Relaxed point defects in Sr5Ti2N6 (P-1)

Each is one defect in a periodic cell, named by the atoms that it adds and removes. Nearby atoms may have rearranged, and its site needn't be the most stable one. Unless it was free, the lattice is the bulk crystal's, which may come from another functional.

One N vacancy (N35Sr30Ti12, charge +1), relaxed in r2SCAN:
77
Lattice="-1.2989 -5.3908 -8.3777 -8.2837 -3.4024 8.3747 -8.9993 8.7797 -0.0056" pbc="T T T"
N -8.342 0.033 -7.244
N -3.836 -3.958 -6.831
N -9.296 3.285 -6.753
N -6.47 -2.467 -6.191
Ti -5.476 -4.13 -5.902
Ti -7.337 -0.73 -5.851
N -5.914 0.526 -5.471
Sr -9.751 1.337 -5.19
Sr -2.353 -3.706 -4.756
N -8.646 -1.013 -4.391
N -5.008 -4.412 -3.995
Sr -11.357 -1.627 -3.687
Sr -5.176 -1.61 -3.691
Sr -12.966 1.893 -3.327
Sr -6.707 1.909 -3.331
N -7.781 -5.926 -2.932
Ti -9.075 4.187 -2.574
Ti -6.348 -4.687 -2.544
Ti -8.199 -1.279 -2.479
Ti -2.026 -1.264 -2.482
N -7.199 -2.937 -2.2
N -10.047 5.803 -2.192
N -9.844 -1.441 -1.566
N -3.664 -1.41 -1.561
N -13.396 0.095 -1.62
N -7.198 0.087 -1.607
Sr -9.49 -3.984 -1.212
N -8.234 3.311 -1.205
Sr -6.088 4.808 -1.218
N -5.386 -5.451 -1.134
Sr -15.835 1.218 -1.082
Sr -3.446 1.226 -1.086
Sr -12.363 4.851 -1.145
Sr -9.564 1.125 -0.978
Sr -11.932 -1.721 -0.325
Sr -5.757 -1.692 -0.32
Sr -8.55 7.079 -0.344
Sr -10.031 -7.087 0.297
Sr -12.837 1.695 0.326
Sr -6.613 1.714 0.333
N -10.39 -3.354 1.136
Sr -8.937 -1.262 1.114
Sr -15.136 -1.24 1.061
Sr -2.753 -1.214 1.1
Sr -9.128 3.946 1.15
Sr -12.479 -4.817 1.186
Sr -6.284 -4.821 1.21
N -13.209 5.456 1.164
N -8.725 1.429 1.545
N -11.371 -0.105 1.607
N -5.2 -0.087 1.615
N -14.934 1.407 1.564
N -8.573 -5.873 2.178
N -11.373 2.928 2.199
Ti -9.433 -4.123 2.537
Ti -16.572 1.252 2.474
Ti -10.372 1.257 2.473
Ti -12.239 4.677 2.558
N -7.994 -2.886 2.929
N -10.809 5.931 2.967
Sr -11.887 -1.942 3.319
Sr -5.69 -1.926 3.313
Sr -13.415 1.6 3.687
Sr -7.221 1.607 3.683
N -10.769 -4.429 3.981
N -13.564 4.389 3.998
N -9.915 0.995 4.378
N -16.069 1.057 4.41
Sr -16.232 3.828 4.676
Sr -8.794 -1.459 5.045
N -12.689 -0.534 5.449
Ti -11.243 0.7 5.829
Ti -13.101 4.116 5.904
N -12.105 2.45 6.191
N -9.267 -3.329 6.728
N -14.746 3.947 6.816
N -10.271 -0.073 7.222

One N vacancy (N35Sr30Ti12, charge -1), loosely relaxed in r2SCAN:
77
Lattice="-1.2989 -5.3908 -8.3777 -8.2837 -3.4024 8.3747 -8.9993 8.7797 -0.0056" pbc="T T T"
N -8.361 0.003 -7.273
N -3.834 -3.975 -6.825
N -9.256 3.276 -6.804
N -6.47 -2.482 -6.187
Ti -5.474 -4.144 -5.897
Ti -7.354 -0.742 -5.873
N -5.921 0.513 -5.514
Sr -9.776 1.324 -5.258
Sr -2.341 -3.707 -4.715
N -8.628 -1.005 -4.381
N -5.02 -4.413 -3.985
Sr -11.342 -1.616 -3.706
Sr -5.187 -1.599 -3.686
Sr -6.724 1.905 -3.327
Sr -12.932 1.932 -3.248
N -7.79 -5.941 -2.938
Ti -9.017 4.15 -2.622
Ti -6.369 -4.691 -2.54
Ti -8.196 -1.27 -2.471
Ti -2.032 -1.26 -2.514
N -10.08 5.82 -2.303
N -7.231 -2.943 -2.22
N -9.848 -1.431 -1.555
N -3.67 -1.393 -1.569
N -7.129 0.049 -1.618
N -13.423 0.099 -1.582
N -8.08 3.232 -1.3
Sr -6.088 4.797 -1.261
Sr -9.508 -3.98 -1.219
Sr -12.367 4.855 -1.159
N -5.446 -5.424 -1.104
Sr -9.593 1.196 -1.072
Sr -3.448 1.217 -1.084
Sr -15.828 1.218 -1.046
Sr -8.564 7.048 -0.393
Sr -11.94 -1.69 -0.317
Sr -5.747 -1.729 -0.325
Sr -10.02 -7.116 0.313
Sr -6.625 1.694 0.321
Sr -12.783 1.732 0.358
Sr -15.161 -1.235 1.036
Sr -9.199 3.892 1.003
N -10.393 -3.342 1.124
Sr -8.952 -1.231 1.095
Sr -2.764 -1.24 1.114
Sr -12.47 -4.826 1.209
Sr -6.294 -4.826 1.235
N -13.225 5.444 1.199
N -8.737 1.428 1.545
N -5.193 -0.105 1.616
N -14.944 1.435 1.574
N -11.377 -0.11 1.659
N -8.589 -5.878 2.201
N -11.361 2.914 2.347
Ti -9.442 -4.114 2.534
Ti -16.568 1.249 2.507
Ti -10.364 1.251 2.522
Ti -12.251 4.679 2.606
N -8.008 -2.875 2.93
N -10.858 5.949 3.022
Sr -11.911 -1.947 3.324
Sr -5.677 -1.93 3.333
Sr -13.421 1.609 3.695
Sr -7.219 1.615 3.678
N -10.812 -4.399 3.948
N -13.601 4.393 4.019
N -9.853 0.984 4.419
N -15.956 1.198 4.431
Sr -16.236 3.811 4.69
Sr -8.787 -1.467 5.043
N -12.661 -0.533 5.438
Ti -11.227 0.702 5.837
Ti -13.103 4.124 5.914
N -12.082 2.46 6.186
N -9.272 -3.318 6.725
N -14.74 3.955 6.824
N -10.278 -0.073 7.246

One N vacancy (N35Sr30Ti12, charge +2, atomic moments summing to 0.3 μB), loosely relaxed in r2SCAN:
77
Lattice="-1.2989 -5.3908 -8.3777 -8.2837 -3.4024 8.3747 -8.9993 8.7797 -0.0056" pbc="T T T"
N -8.366 0.024 -7.244
N -3.838 -3.95 -6.844
N -9.317 3.277 -6.695
N -6.47 -2.469 -6.185
Ti -5.475 -4.129 -5.906
Ti -7.333 -0.738 -5.855
N -5.921 0.526 -5.474
Sr -9.717 1.295 -5.189
Sr -2.383 -3.674 -4.79
N -8.64 -1.014 -4.394
N -4.978 -4.419 -4.003
Sr -11.362 -1.649 -3.674
Sr -5.171 -1.612 -3.693
Sr -13.034 1.858 -3.352
Sr -6.695 1.897 -3.34
N -7.751 -5.928 -2.94
Ti -6.325 -4.683 -2.551
Ti -9.084 4.195 -2.63
Ti -8.196 -1.28 -2.483
Ti -2.023 -1.266 -2.485
N -7.185 -2.937 -2.204
N -10.066 5.771 -2.198
N -9.839 -1.443 -1.569
N -3.654 -1.407 -1.555
N -13.366 0.101 -1.614
N -7.214 0.097 -1.603
Sr -9.482 -3.982 -1.21
N -8.32 3.281 -1.247
Sr -6.115 4.813 -1.245
N -5.351 -5.462 -1.147
Sr -15.833 1.231 -1.081
Sr -3.437 1.23 -1.089
Sr -12.378 4.881 -1.102
Sr -9.559 1.081 -0.939
Sr -11.924 -1.734 -0.321
Sr -5.761 -1.675 -0.324
Sr -8.548 7.087 -0.341
Sr -10.028 -7.079 0.293
Sr -6.604 1.73 0.33
Sr -12.859 1.683 0.352
N -10.391 -3.363 1.138
Sr -8.93 -1.284 1.133
Sr -15.137 -1.243 1.073
Sr -2.755 -1.205 1.112
Sr -9.138 3.935 1.134
Sr -12.487 -4.813 1.167
Sr -6.292 -4.824 1.196
N -13.22 5.472 1.179
N -8.724 1.425 1.53
N -11.361 -0.102 1.594
N -5.206 -0.071 1.603
N -14.948 1.397 1.57
N -8.572 -5.876 2.18
N -11.375 2.937 2.188
Ti -9.437 -4.129 2.539
Ti -16.576 1.258 2.489
Ti -10.371 1.259 2.466
Ti -12.233 4.689 2.562
N -8 -2.894 2.939
N -10.791 5.933 2.982
Sr -11.883 -1.94 3.31
Sr -5.712 -1.914 3.282
Sr -13.405 1.616 3.693
Sr -7.221 1.605 3.68
N -10.773 -4.437 3.985
N -13.537 4.427 4.021
N -9.929 0.992 4.368
N -16.03 1.1 4.437
Sr -16.218 3.855 4.688
Sr -8.788 -1.448 5.056
N -12.698 -0.534 5.455
Ti -11.243 0.693 5.83
Ti -13.087 4.121 5.924
N -12.116 2.442 6.203
N -9.248 -3.344 6.722
N -14.737 3.964 6.834
N -10.255 -0.079 7.21

One Sr vacancy (N36Sr29Ti12, charge -2), loosely relaxed in r2SCAN:
77
Lattice="-1.2989 -5.3908 -8.3777 -8.2837 -3.4024 8.3747 -8.9993 8.7797 -0.0056" pbc="T T T"
N -8.242 0.049 -7.274
N -4.02 -3.914 -6.862
N -9.108 3.3 -6.775
N -6.628 -2.518 -6.174
Ti -5.635 -4.217 -6.02
Ti -7.371 -0.737 -5.833
N -5.847 0.407 -5.417
Sr -9.831 1.61 -5.012
N -8.763 -0.981 -4.423
N -5.58 -4.885 -4.19
N -7.768 4.416 -3.932
Sr -5.235 -1.861 -3.794
Sr -11.393 -1.605 -3.696
Sr -12.915 1.992 -3.373
Sr -6.7 1.888 -3.343
N -10.613 2.829 -2.784
N -8.002 -6.017 -2.654
Ti -6.518 -4.807 -2.525
Ti -8.265 -1.289 -2.527
Ti -9.194 4.126 -2.545
Ti -1.914 -1.221 -2.385
N -7.266 -2.96 -2.319
N -9.908 5.895 -2.041
N -3.719 -1.492 -1.821
N -9.889 -1.502 -1.581
N -13.358 0.095 -1.628
N -7.28 0.061 -1.64
Sr -12.243 4.796 -1.364
Sr -6.178 4.844 -1.308
N -5.361 -5.449 -1.198
N -1.178 0.02 -1.157
N -8.202 3.323 -1.161
Sr -9.501 -4.045 -1.115
Sr -9.664 1.227 -1.101
Sr -3.519 1.179 -1.041
Sr -15.874 1.205 -0.947
Sr -5.769 -1.83 -0.406
Sr -11.952 -1.738 -0.323
Sr -8.493 7.086 -0.245
Sr -6.699 1.72 0.248
Sr -12.815 1.756 0.286
Sr -10.095 -7.07 0.694
Sr -8.938 -1.189 0.969
Sr -2.702 -1.196 1.006
N -13.048 5.425 1.027
Sr -12.593 -4.859 1.129
Sr -15.07 -1.243 1.111
Sr -6.166 -4.779 1.247
Sr -9.063 3.987 1.189
N -10.502 -3.378 1.254
N -5.221 -0.116 1.312
N -11.424 -0.089 1.591
N -14.83 1.416 1.623
N -8.736 1.41 1.556
N -8.381 -5.781 2.176
N -11.322 2.94 2.199
N -7.678 -2.85 2.341
Ti -9.213 -4 2.488
Ti -10.384 1.246 2.459
Ti -16.5 1.289 2.527
Ti -12.164 4.714 2.497
N -10.738 5.956 2.889
Sr -11.795 -1.967 3.322
Sr -5.637 -1.799 3.281
Sr -13.351 1.62 3.676
Sr -7.28 1.583 3.701
N -13.501 4.447 3.951
N -9.96 -3.738 4.271
N -9.982 0.954 4.372
Sr -16.284 3.735 4.665
Sr -8.942 -1.582 5.311
N -12.724 -0.525 5.467
Ti -11.277 0.7 5.848
Ti -13.102 4.167 5.879
N -12.135 2.465 6.185
N -14.759 4.018 6.774
N -10.301 -0.078 7.236

One Sr vacancy (N36Sr29Ti12, charge -1, atomic moments summing to 0.7 μB), relaxed in r2SCAN:
77
Lattice="-1.2989 -5.3908 -8.3777 -8.2837 -3.4024 8.3747 -8.9993 8.7797 -0.0056" pbc="T T T"
N -8.231 0.028 -7.291
N -3.996 -3.929 -6.833
N -9.108 3.292 -6.781
N -6.612 -2.524 -6.152
Ti -5.626 -4.217 -6.003
Ti -7.368 -0.736 -5.835
N -5.852 0.411 -5.417
Sr -9.824 1.604 -5.005
N -8.745 -0.975 -4.414
N -5.573 -4.899 -4.189
N -7.776 4.415 -3.938
Sr -5.265 -1.838 -3.79
Sr -11.394 -1.593 -3.693
Sr -12.904 1.969 -3.364
Sr -6.704 1.897 -3.343
N -10.618 2.837 -2.793
N -7.996 -6.021 -2.656
Ti -9.199 4.13 -2.55
Ti -6.522 -4.81 -2.522
Ti -8.266 -1.286 -2.514
Ti -1.922 -1.225 -2.395
N -7.26 -2.962 -2.32
N -9.914 5.904 -2.063
N -3.728 -1.479 -1.836
N -9.892 -1.505 -1.575
N -13.367 0.093 -1.632
N -7.279 0.065 -1.629
Sr -12.236 4.79 -1.371
Sr -6.175 4.83 -1.335
N -5.362 -5.44 -1.197
N -1.2 0.021 -1.16
N -8.218 3.338 -1.152
Sr -9.502 -4.038 -1.113
Sr -9.666 1.237 -1.097
Sr -3.544 1.174 -1.07
Sr -15.863 1.188 -0.945
Sr -5.782 -1.832 -0.401
Sr -11.965 -1.726 -0.324
Sr -8.49 7.073 -0.249
Sr -12.802 1.745 0.285
Sr -6.702 1.735 0.252
Sr -10.075 -7.082 0.677
Sr -8.954 -1.172 0.964
Sr -2.676 -1.205 1.016
N -13.041 5.431 1.018
Sr -12.587 -4.84 1.137
Sr -15.073 -1.243 1.103
Sr -6.159 -4.786 1.247
Sr -9.075 3.996 1.21
N -10.499 -3.379 1.259
N -5.179 -0.112 1.306
N -11.415 -0.09 1.597
N -14.829 1.419 1.616
N -8.727 1.414 1.57
N -8.385 -5.779 2.173
N -11.329 2.934 2.209
N -7.676 -2.844 2.322
Ti -9.205 -4 2.485
Ti -10.382 1.247 2.467
Ti -16.498 1.285 2.517
Ti -12.163 4.709 2.493
N -10.739 5.95 2.89
Sr -11.807 -1.96 3.322
Sr -5.642 -1.83 3.295
Sr -13.354 1.604 3.673
Sr -7.299 1.597 3.723
N -13.508 4.448 3.941
N -9.952 -3.729 4.271
N -9.984 0.947 4.381
Sr -16.274 3.728 4.656
Sr -8.948 -1.55 5.304
N -12.724 -0.526 5.477
Ti -11.282 0.703 5.856
Ti -13.109 4.166 5.872
N -12.136 2.469 6.18
N -14.765 4.013 6.766
N -10.309 -0.086 7.248

One Ti vacancy (N36Sr30Ti11, charge -4), relaxed in r2SCAN:
77
Lattice="-1.2989 -5.3908 -8.3777 -8.2837 -3.4024 8.3747 -8.9993 8.7797 -0.0056" pbc="T T T"
N -8.29 -0.002 -7.303
N -3.783 -3.995 -6.632
N -9.29 3.283 -6.529
N -6.439 -2.459 -6.133
Ti -7.35 -0.719 -5.86
Ti -5.44 -4.111 -5.762
N -5.992 0.59 -5.48
Sr -9.859 1.431 -4.968
Sr -2.342 -3.636 -4.545
N -8.684 -0.992 -4.421
N -4.9 -4.223 -3.841
Sr -11.386 -1.648 -3.763
N -7.841 4.589 -3.847
Sr -5.081 -1.544 -3.611
Sr -6.697 1.885 -3.292
Sr -12.935 1.969 -3.304
N -7.678 -5.861 -3.112
N -10.621 2.799 -2.874
Ti -6.332 -4.631 -2.525
Ti -8.257 -1.302 -2.519
Ti -9.115 3.984 -2.396
N -7.299 -2.957 -2.194
Sr -2.635 0.415 -2.118
N -9.93 -1.473 -1.645
N -7.28 0.001 -1.598
N -13.385 0.093 -1.618
N -3.886 -1.453 -1.369
N -9.777 5.394 -1.359
Sr -9.573 -4 -1.317
N -7.986 3.016 -1.251
Sr -6.218 4.851 -1.287
Sr -16.086 1.199 -1.19
Sr -12.282 4.978 -1.177
N -5.489 -5.426 -1.061
Sr -9.656 1.133 -1.053
Sr -11.976 -1.722 -0.378
Sr -5.867 -1.749 -0.252
Sr -8.607 7.234 -0.2
Sr -6.453 1.614 0.259
Sr -12.929 1.743 0.3
Sr -10.065 -7.018 0.398
Sr -9.104 4.015 0.9
Sr -12.536 -4.951 1.023
N -10.449 -3.396 0.999
Sr -8.955 -1.251 0.984
Sr -15.231 -1.194 1.092
Sr -2.915 -1.175 1.07
N -13.297 5.435 1.227
Sr -6.367 -4.824 1.283
N -11.304 -0.058 1.457
N -8.675 1.424 1.508
N -14.961 1.419 1.65
N -5.195 -0.098 1.837
N -11.354 2.949 2.144
N -8.647 -5.846 2.313
Ti -10.335 1.294 2.397
Ti -9.516 -4.058 2.516
Ti -16.599 1.3 2.619
Ti -12.246 4.688 2.557
N -8.022 -2.817 2.801
N -10.867 5.964 2.982
Sr -11.969 -1.889 3.111
Sr -5.693 -2.022 3.316
Sr -7.172 1.614 3.587
Sr -13.478 1.671 3.731
N -10.833 -4.141 3.906
N -13.535 4.38 4.03
N -9.902 1.053 4.331
Sr -8.643 -1.351 4.923
Sr -16.576 3.886 4.984
N -12.684 -0.514 5.155
Ti -11.269 0.631 5.752
Ti -13.112 4.115 5.933
N -12.123 2.402 6.174
N -8.397 -3.01 6.735
N -14.714 3.946 6.882
N -10.282 -0.193 7.104

One Ti vacancy (N36Sr30Ti11, charge -3, atomic moments summing to 0.7 μB), relaxed in r2SCAN:
77
Lattice="-1.2989 -5.3908 -8.3777 -8.2837 -3.4024 8.3747 -8.9993 8.7797 -0.0056" pbc="T T T"
N -8.311 0.026 -7.309
N -3.773 -3.976 -6.628
N -9.289 3.297 -6.544
N -6.447 -2.448 -6.151
Ti -7.355 -0.702 -5.871
Ti -5.439 -4.095 -5.763
N -6 0.602 -5.487
Sr -9.865 1.442 -4.968
Sr -2.359 -3.598 -4.509
N -8.678 -0.984 -4.427
N -7.833 4.579 -3.851
N -4.913 -4.213 -3.846
Sr -11.39 -1.652 -3.761
Sr -5.118 -1.537 -3.612
Sr -6.696 1.881 -3.286
Sr -12.94 1.974 -3.292
N -7.694 -5.861 -3.087
N -10.63 2.811 -2.865
Ti -6.335 -4.623 -2.528
Ti -8.265 -1.298 -2.521
Ti -9.117 3.985 -2.402
N -7.301 -2.951 -2.2
Sr -2.646 0.369 -2.1
N -9.939 -1.471 -1.647
N -7.291 0.004 -1.597
N -13.438 0.088 -1.61
N -3.897 -1.453 -1.38
N -9.758 5.433 -1.402
Sr -9.571 -4.005 -1.342
Sr -6.251 4.858 -1.3
Sr -16.008 1.243 -1.165
N -7.998 3.024 -1.242
Sr -12.276 4.977 -1.174
N -5.476 -5.421 -1.072
Sr -9.654 1.136 -1.052
Sr -11.981 -1.714 -0.374
Sr -5.877 -1.751 -0.247
Sr -8.579 7.184 -0.152
Sr -6.462 1.611 0.257
Sr -12.911 1.754 0.298
Sr -10.029 -7 0.47
Sr -9.103 3.996 0.923
Sr -12.556 -4.964 0.969
N -10.461 -3.436 0.991
Sr -8.968 -1.255 0.962
Sr -15.203 -1.18 1.083
Sr -2.921 -1.169 1.096
N -13.283 5.436 1.228
Sr -6.349 -4.817 1.289
N -11.312 -0.063 1.464
N -8.676 1.416 1.513
N -14.954 1.425 1.636
N -5.19 -0.087 1.842
N -11.347 2.942 2.145
N -8.629 -5.842 2.348
Ti -10.335 1.284 2.4
Ti -9.509 -4.05 2.518
Ti -16.583 1.297 2.619
Ti -12.237 4.681 2.556
N -8.018 -2.8 2.788
N -10.864 5.959 2.988
Sr -11.967 -1.898 3.111
Sr -5.682 -2.021 3.324
Sr -7.157 1.632 3.577
Sr -13.457 1.658 3.715
N -10.788 -4.115 3.938
N -13.525 4.352 4.026
N -9.914 1.035 4.336
Sr -8.652 -1.325 4.865
Sr -16.597 3.819 4.936
N -12.679 -0.529 5.159
Ti -11.267 0.598 5.759
Ti -13.141 4.105 5.931
N -12.148 2.379 6.216
N -8.369 -3.012 6.764
N -14.788 3.991 6.852
N -10.231 -0.287 7.056

One interstitial N atom (N37Sr30Ti12, charge +1, atomic moments summing to 1.3 μB), loosely relaxed in r2SCAN:
79
Lattice="-1.2989 -5.3908 -8.3777 -8.2837 -3.4024 8.3747 -8.9993 8.7797 -0.0056" pbc="T T T"
N -8.329 0.029 -7.258
N -3.815 -3.96 -6.819
N -9.277 3.288 -6.759
N -6.45 -2.466 -6.196
Ti -5.462 -4.129 -5.898
Ti -7.324 -0.729 -5.865
N -5.9 0.529 -5.484
Sr -9.73 1.32 -5.211
Sr -2.342 -3.754 -4.737
N -8.637 -1.023 -4.411
N -4.988 -4.403 -3.988
N -7.811 4.46 -3.962
Sr -11.349 -1.632 -3.709
Sr -5.165 -1.597 -3.702
Sr -13.045 1.838 -3.372
Sr -6.69 1.926 -3.349
N -10.472 2.617 -3.142
N -7.771 -5.931 -2.961
Ti -6.356 -4.681 -2.552
Ti -9.077 4.149 -2.554
Ti -8.189 -1.27 -2.501
Ti -2.018 -1.27 -2.486
N -7.199 -2.927 -2.213
N -10.018 5.807 -2.187
N -11.082 2.939 -2.042
N -9.834 -1.431 -1.578
N -3.661 -1.376 -1.566
N -13.415 0.092 -1.608
N -7.179 0.099 -1.636
Sr -9.483 -3.978 -1.221
N -8.143 3.325 -1.217
Sr -6.056 4.811 -1.215
N -5.44 -5.436 -1.116
Sr -15.847 1.218 -1.074
Sr -3.437 1.235 -1.092
Sr -12.437 4.9 -1.146
Sr -9.534 1.116 -0.984
Sr -11.927 -1.709 -0.338
Sr -5.767 -1.663 -0.327
Sr -8.54 7.085 -0.343
Sr -10.023 -7.088 0.293
Sr -12.806 1.736 0.271
Sr -6.595 1.725 0.327
Sr -15.114 -1.227 1.049
N -10.39 -3.352 1.133
Sr -8.941 -1.267 1.111
Sr -2.75 -1.205 1.087
Sr -9.132 3.951 1.114
Sr -12.467 -4.819 1.183
Sr -6.299 -4.812 1.215
N -13.232 5.477 1.167
N -8.717 1.439 1.526
N -11.361 -0.099 1.594
N -5.193 -0.079 1.617
N -14.915 1.421 1.569
N -8.575 -5.878 2.172
N -11.373 2.927 2.195
Ti -9.435 -4.132 2.533
Ti -16.56 1.258 2.468
Ti -10.364 1.263 2.457
Ti -12.234 4.682 2.536
N -8.005 -2.89 2.926
N -10.789 5.917 2.912
Sr -11.873 -1.94 3.302
Sr -5.713 -1.938 3.282
Sr -13.39 1.609 3.666
Sr -7.216 1.61 3.667
N -10.765 -4.456 3.977
N -13.534 4.436 4.004
N -9.902 1 4.363
Sr -16.238 3.818 4.68
Sr -8.785 -1.453 5.042
N -12.672 -0.533 5.427
Ti -11.23 0.702 5.815
Ti -13.098 4.114 5.901
N -12.086 2.455 6.173
N -9.257 -3.328 6.713
N -14.746 3.934 6.805
N -10.262 -0.07 7.214

One interstitial N atom (N37Sr30Ti12, charge +3), loosely relaxed in r2SCAN:
79
Lattice="-1.2989 -5.3908 -8.3777 -8.2837 -3.4024 8.3747 -8.9993 8.7797 -0.0056" pbc="T T T"
N -8.323 0.052 -7.202
N -3.83 -3.897 -6.827
Sr -4.375 -1.326 -6.669
N -9.295 3.276 -6.722
N -6.533 -2.482 -6.11
Ti -5.456 -4.14 -5.902
Ti -7.397 -0.712 -5.778
N -5.914 0.492 -5.352
Sr -9.809 1.443 -5.045
Sr -2.322 -3.828 -4.662
N -8.738 -1.018 -4.366
N -4.936 -4.403 -4.013
N -7.764 4.378 -3.947
Sr -11.376 -1.578 -3.72
Sr -5.242 -1.614 -3.579
Sr -12.875 1.906 -3.326
Sr -6.741 1.94 -3.258
N -7.767 -5.9 -3.035
N -10.574 2.884 -2.934
Ti -6.274 -4.706 -2.604
Ti -8.22 -1.28 -2.475
Ti -2.019 -1.2 -2.517
Ti -9.154 4.121 -2.531
N -7.138 -2.934 -2.28
N -10.011 5.918 -2.259
Sr -9.328 -4.085 -1.834
N -9.853 -1.563 -1.553
N -3.642 -1.366 -1.583
N -13.35 0.058 -1.641
N -7.249 0.083 -1.586
N -5.349 -5.486 -1.185
Sr -12.278 4.811 -1.245
Sr -6.123 4.815 -1.182
Sr -15.809 1.217 -1.113
Sr -9.664 1.233 -1.109
N -8.223 3.35 -1.107
Sr -3.426 1.199 -0.94
N -11.69 -4.809 -0.687
Sr -12.009 -1.771 -0.405
Sr -5.738 -1.726 -0.316
Sr -8.553 7.048 -0.325
N -10.621 -4.72 0.105
Sr -12.82 1.652 0.327
Sr -6.654 1.707 0.307
Sr -9.952 -7.199 0.389
N -10.467 -3.663 0.884
Sr -8.977 -1.23 0.944
Sr -15.153 -1.252 1.105
Sr -2.739 -1.274 1.099
N -13.173 5.403 1.104
Sr -6.263 -4.847 1.163
Sr -9.108 3.934 1.25
N -5.152 -0.1 1.589
N -8.748 1.339 1.589
N -14.924 1.398 1.557
N -11.328 -0.242 1.663
N -8.532 -5.898 2.329
N -11.376 2.83 2.261
Ti -9.351 -4.218 2.535
Ti -16.528 1.195 2.528
Ti -10.372 1.167 2.527
Ti -12.236 4.633 2.526
N -8.023 -2.911 2.737
N -10.809 5.867 2.916
Sr -5.653 -1.972 3.252
Sr -11.945 -1.833 3.527
Sr -7.111 1.585 3.541
Sr -13.434 1.642 3.688
N -10.741 -4.287 3.891
N -13.614 4.406 3.949
N -9.948 0.854 4.518
Sr -16.214 3.717 4.696
Sr -8.729 -1.597 4.838
N -12.649 -0.502 5.687
Ti -13.134 4.164 5.849
Ti -11.303 0.799 5.911
N -12.16 2.481 5.989
N -9.337 -3.188 6.701
N -14.745 3.957 6.821

One interstitial N atom (N37Sr30Ti12, charge -1), loosely relaxed in r2SCAN:
79
Lattice="-1.2989 -5.3908 -8.3777 -8.2837 -3.4024 8.3747 -8.9993 8.7797 -0.0056" pbc="T T T"
N -8.319 0.01 -7.275
N -3.805 -3.984 -6.781
N -9.244 3.294 -6.829
N -6.447 -2.477 -6.216
Ti -5.466 -4.142 -5.891
Ti -7.326 -0.739 -5.876
N -5.896 0.519 -5.493
Sr -9.732 1.361 -5.191
Sr -2.324 -3.843 -4.631
N -8.621 -1.055 -4.413
N -5.014 -4.39 -3.98
N -7.826 4.449 -3.986
Sr -11.336 -1.613 -3.724
Sr -5.179 -1.591 -3.681
Sr -12.832 1.93 -3.32
Sr -6.772 1.948 -3.334
N -10.346 2.538 -3.207
N -7.806 -5.925 -2.94
Ti -6.371 -4.683 -2.543
Ti -8.195 -1.274 -2.494
Ti -2.017 -1.237 -2.482
Ti -9.179 4.063 -2.512
N -7.225 -2.937 -2.208
N -9.988 5.901 -2.227
N -11.033 3.093 -2.06
N -9.849 -1.445 -1.582
N -3.675 -1.36 -1.57
N -13.397 0.099 -1.619
N -7.15 0.065 -1.639
Sr -6.091 4.814 -1.256
Sr -9.5 -3.98 -1.224
N -8.09 3.305 -1.219
Sr -12.367 4.883 -1.164
N -5.469 -5.403 -1.095
Sr -15.824 1.23 -1.066
Sr -9.635 1.187 -1.116
Sr -3.446 1.244 -1.079
Sr -8.545 7.085 -0.359
Sr -11.937 -1.719 -0.345
Sr -5.751 -1.721 -0.325
Sr -10.024 -7.075 0.336
Sr -6.635 1.699 0.307
Sr -12.778 1.783 0.253
Sr -15.128 -1.232 1.044
N -10.379 -3.359 1.125
Sr -8.954 -1.247 1.073
Sr -2.753 -1.227 1.088
Sr -9.149 3.931 1.054
Sr -12.449 -4.832 1.225
Sr -6.288 -4.815 1.242
N -13.231 5.466 1.186
N -8.731 1.428 1.538
N -11.376 -0.109 1.6
N -5.189 -0.102 1.622
N -14.903 1.43 1.557
N -8.567 -5.87 2.203
N -11.371 2.91 2.223
Ti -9.426 -4.118 2.542
Ti -16.552 1.246 2.469
Ti -10.373 1.251 2.47
Ti -12.233 4.673 2.545
N -7.987 -2.876 2.922
N -10.779 5.888 2.878
Sr -11.889 -1.928 3.317
Sr -5.666 -1.941 3.341
Sr -13.416 1.605 3.654
Sr -7.216 1.608 3.658
N -10.775 -4.387 3.977
N -13.566 4.384 3.987
N -9.896 0.984 4.38
Sr -16.264 3.73 4.688
Sr -8.798 -1.479 5.037
N -12.69 -0.526 5.424
Ti -11.248 0.707 5.819
Ti -13.1 4.132 5.885
N -12.092 2.466 6.153
N -9.297 -3.277 6.763
N -14.741 3.958 6.802
N -10.298 -0.045 7.24
